Relaxed point defects in Pd2Ta (I4/mmm)

Each is one defect in a periodic cell, named by the atoms that it adds and removes. Nearby atoms may have rearranged, and its site needn't be the most stable one. Unless it was free, the lattice is the bulk crystal's, which may come from another functional.

One Pd vacancy (Pd31Ta16), relaxed in r2SCAN:
47
Lattice="6.7078 6.7078 0 -6.7078 6.7078 0 0 -6.7078 8.4203" pbc="T T T"
Ta -3.354 3.354 0.011
Ta 3.354 3.354 0.011
Pd -1.572 1.572 1.394
Pd 1.572 1.572 1.394
Pd -1.666 5.042 1.354
Pd 1.666 5.042 1.354
Pd -5.136 5.136 1.394
Pd 5.136 5.136 1.394
Pd -1.666 8.374 1.354
Pd 1.666 8.374 1.354
Pd 0 3.324 2.831
Pd -3.354 3.354 2.784
Pd 3.354 3.354 2.784
Pd -3.384 6.708 2.831
Pd 0 6.708 2.843
Pd 3.384 6.708 2.831
Pd 0 10.092 2.831
Ta -1.662 1.662 4.167
Ta 1.662 1.662 4.167
Ta -5.046 5.046 4.167
Ta -1.678 5.03 4.198
Ta 1.678 5.03 4.198
Ta 5.046 5.046 4.167
Ta -1.678 8.386 4.198
Ta 1.678 8.386 4.198
Pd 0 0 5.422
Pd -3.354 3.354 5.528
Pd 3.354 3.354 5.528
Pd 0 -3.38 5.566
Pd -3.38 0 5.566
Pd 3.38 0 5.566
Pd 0 3.38 5.566
Pd 0 6.708 5.603
Pd -1.668 -1.668 7.025
Pd 1.668 -1.668 7.025
Pd -1.668 1.668 7.025
Pd 1.668 1.668 7.025
Pd -4.997 1.711 7.057
Pd 4.997 1.711 7.057
Pd -1.711 4.997 7.057
Pd 1.711 4.997 7.057
Ta 0 -3.358 8.419
Ta -3.358 0 8.419
Ta 0 0 8.393
Ta 3.358 0 8.419
Ta 0 3.358 8.419
Ta 0 6.708 8.352
